Relaxed structures: P63/mmc PdTe(10-10) on Fm-3m TiN(100)

3 cells of PdTe(10-10) on 8 of TiN(100), with [1-210] along [001]; the film is strained by +1.5% and −1.1% in the plane and −0.4% along its normal. The learned potential PET-MAD placed the film on the substrate, for up to three pairs of terminations. DFT then relaxed up to 6 Å on each side of the interface, with the rest of the substrate held and the rest of the film rigid, and the same atoms of each slab alone.

The interface (48 N, 24 Pd, 24 Te and 48 Ti atoms), relaxed in r2SCAN+rVV10:
144
Lattice="2.9929 2.9929 0 -11.9716 11.9716 0 0 0 40.32" pbc="T T F"
N 0.001 0 6.998
N -2.991 2.992 6.998
N 0.001 2.993 6.998
N -5.984 5.985 6.998
N -2.991 5.985 6.998
N -8.977 8.978 6.998
N -5.984 8.978 6.998
N -8.977 11.971 6.998
Ti -1.496 4.487 7.18
Ti 1.497 4.487 7.18
Ti -4.489 7.48 7.18
Ti -1.496 7.48 7.18
Ti -7.482 10.473 7.18
Ti -4.489 10.473 7.18
Ti -10.475 13.466 7.18
Ti -7.482 13.466 7.18
N 1.496 1.495 9.161
Ti -0.002 2.991 9.181
Ti 2.991 2.991 9.181
N -1.497 4.488 9.161
N 1.496 4.488 9.161
Ti -2.995 5.984 9.181
Ti -0.002 5.984 9.181
N -4.49 7.481 9.161
N -1.497 7.481 9.161
Ti -5.988 8.977 9.181
Ti -2.995 8.977 9.181
N -7.482 10.473 9.161
N -4.49 10.473 9.161
Ti -8.981 11.97 9.181
Ti -5.988 11.97 9.181
N -7.482 13.466 9.161
Ti 1.494 1.496 11.261
N 0 2.992 11.291
N 2.992 2.992 11.291
Ti -1.499 4.489 11.261
Ti 1.494 4.489 11.261
N -2.993 5.984 11.291
N 0 5.985 11.291
Ti -4.492 7.482 11.261
Ti -1.499 7.482 11.261
N -5.986 8.977 11.291
N -2.993 8.977 11.291
Ti -7.485 10.475 11.261
Ti -4.492 10.475 11.261
N -8.979 11.97 11.291
N -5.986 11.97 11.291
Ti -7.485 13.468 11.261
Ti -0.001 2.991 13.416
N -1.498 4.489 13.369
N 1.496 4.488 13.372
Ti -2.996 5.986 13.416
Ti -0.002 5.985 13.41
N -4.493 7.483 13.371
N -1.499 7.482 13.372
Ti -5.988 8.978 13.406
Ti -2.998 8.981 13.408
N -7.484 10.474 13.365
N -4.492 10.475 13.368
Ti -8.98 11.971 13.406
Ti -5.987 11.971 13.403
N -10.475 13.465 13.371
N -7.484 13.467 13.368
Ti -8.977 14.96 13.408
N 0.001 2.989 15.543
N 2.992 2.991 15.524
Ti -1.498 4.488 15.491
Ti 1.494 4.489 15.492
N -2.998 5.988 15.543
N -0.002 5.985 15.523
Ti -4.502 7.492 15.498
Ti -1.497 7.48 15.492
N -5.99 8.98 15.546
N -2.996 8.979 15.524
Ti -7.484 10.474 15.492
Ti -4.495 10.478 15.498
N -8.978 11.968 15.546
N -5.988 11.971 15.515
Ti -10.466 13.456 15.498
Ti -7.481 13.464 15.498
Ti -0.001 2.991 17.543
Ti -2.995 5.985 17.542
N -4.506 10.489 17.545
N -7.469 13.452 17.545
N 1.489 1.501 17.604
Ti 2.989 2.994 17.595
N -1.498 4.488 17.596
N 1.503 4.48 17.606
Ti -0.002 5.985 17.602
N -4.486 7.476 17.603
N -1.506 7.489 17.606
Ti -5.997 8.987 17.64
Ti -2.992 8.975 17.595
N -7.484 10.474 17.571
Ti -8.972 11.962 17.64
Ti -5.987 11.971 17.605
Te -3.52 9.502 20.327
Te -8.454 14.436 20.327
Te -0.001 5.982 20.41
Pd -6.188 9.177 20.436
Pd -8.778 11.768 20.435
Te -5.986 11.968 20.447
Pd -0.511 3.499 21.536
Pd -2.482 5.471 21.538
Pd 1.429 1.56 21.878
Pd -4.422 7.411 21.876
Te 1.906 4.076 22.781
Te -1.906 7.888 22.781
Te -5.661 8.651 23.94
Te -9.301 12.29 23.94
Te -1.496 4.485 24.047
Pd -3.026 9.008 25.055
Pd -11.934 11.934 25.053
Pd 1.007 4.975 25.182
Pd -1.005 6.987 25.181
Pd -5.003 10.986 25.165
Pd -6.966 12.948 25.165
Te 0.5 2.49 26.323
Te -3.491 6.48 26.323
Te -7.481 10.471 26.323
Te 0 5.981 27.536
Te -3.991 9.971 27.536
Te -7.982 13.962 27.536
Pd -0.508 3.496 28.718
Pd -2.491 5.481 28.723
Pd -4.499 7.487 28.718
Pd -6.482 9.471 28.723
Pd -8.489 11.477 28.718
Pd -10.473 13.462 28.723
Te 1.992 3.988 29.834
Te -1.999 7.979 29.834
Te -5.989 11.969 29.834
Te -1.5 4.486 31.224
Te -5.491 8.477 31.224
Te -9.481 12.467 31.224
Pd 2.977 3.003 32.23
Pd 1.008 4.973 32.224
Pd -1.013 6.994 32.23
Pd -2.982 8.963 32.224
Pd -5.004 10.984 32.23
Pd -6.973 12.954 32.224
Te 0.498 2.49 33.416
Te -3.493 6.48 33.416
Te -7.483 10.471 33.416

The strained slab of P63/mmc PdTe(10-10) alone (24 Pd and 24 Te atoms), relaxed in r2SCAN+rVV10:
48
Lattice="2.9929 2.9929 0 -11.9716 11.9716 0 0 0 26.88" pbc="T T F"
Te 0.004 5.978 6.997
Te -3.988 9.966 6.997
Te -7.979 13.956 6.997
Pd -0.504 3.489 8.147
Pd -2.482 5.474 8.147
Pd -4.493 7.48 8.148
Pd -6.477 9.46 8.146
Pd -8.488 11.466 8.148
Pd -10.464 13.453 8.146
Te 1.998 3.982 9.155
Te -1.992 7.974 9.156
Te -5.986 11.96 9.156
Te -1.494 4.481 10.543
Te -5.485 8.472 10.543
Te -9.476 12.462 10.543
Pd 1 4.979 11.626
Pd -0.998 6.98 11.626
Pd -2.991 8.969 11.627
Pd -4.988 10.97 11.626
Pd -6.982 12.959 11.626
Pd -8.98 14.96 11.626
Te 0.499 2.488 12.836
Te -3.492 6.478 12.836
Te -7.482 10.469 12.836
Te -0.002 5.979 14.049
Te -3.992 9.969 14.049
Te -7.983 13.96 14.049
Pd -0.509 3.494 15.231
Pd -2.493 5.479 15.237
Pd -4.5 7.484 15.231
Pd -6.483 9.469 15.237
Pd -8.49 11.475 15.231
Pd -10.474 13.46 15.237
Te 1.991 3.986 16.348
Te -2 7.977 16.348
Te -5.99 11.967 16.348
Te -1.501 4.484 17.738
Te -5.492 8.475 17.738
Te -9.482 12.465 17.738
Pd 2.976 3.001 18.743
Pd 1.007 4.971 18.738
Pd -1.014 6.992 18.743
Pd -2.983 8.961 18.738
Pd -5.005 10.982 18.743
Pd -6.974 12.952 18.738
Te 0.497 2.488 19.929
Te -3.494 6.478 19.929
Te -7.484 10.469 19.929
